Relaxed surfaces of Sc3As2S (Immm)

Miller indices refer to the conventional cell with roughly a = 3.8 Å, b = 5.4 Å, c = 11.4 Å. A slab's termination, or an adsorbate's site, needn't be the most stable one. Unless it was free, the lattice is the bulk crystal's, which may come from another functional.

A (010) slab (10 As, 5 S and 15 Sc atoms), relaxed in r2SCAN:
30
Lattice="3.8139 0 0 0 11.4238 0 0 0 25.6917" pbc="T T F"
As 1.907 1.918 7.324
As 1.907 9.505 7.324
S 1.907 5.712 7.428
Sc 0 0 7.614
Sc 0 3.792 7.602
Sc 0 7.632 7.602
S 0 0 10.161
Sc 1.907 1.89 10.152
As 0 3.802 10.173
Sc 1.907 5.712 10.184
As 0 7.622 10.173
Sc 1.907 9.534 10.152
Sc 0 0 12.846
As 1.907 1.906 12.846
Sc 0 3.81 12.846
S 1.907 5.712 12.846
Sc 0 7.614 12.846
As 1.907 9.518 12.846
S 0 0 15.53
Sc 1.907 1.89 15.54
As 0 3.802 15.518
Sc 1.907 5.712 15.507
As 0 7.622 15.518
Sc 1.907 9.534 15.54
Sc 0 0 18.077
Sc 0 3.792 18.09
Sc 0 7.632 18.09
S 1.907 5.712 18.264
As 1.907 1.918 18.368
As 1.907 9.505 18.368
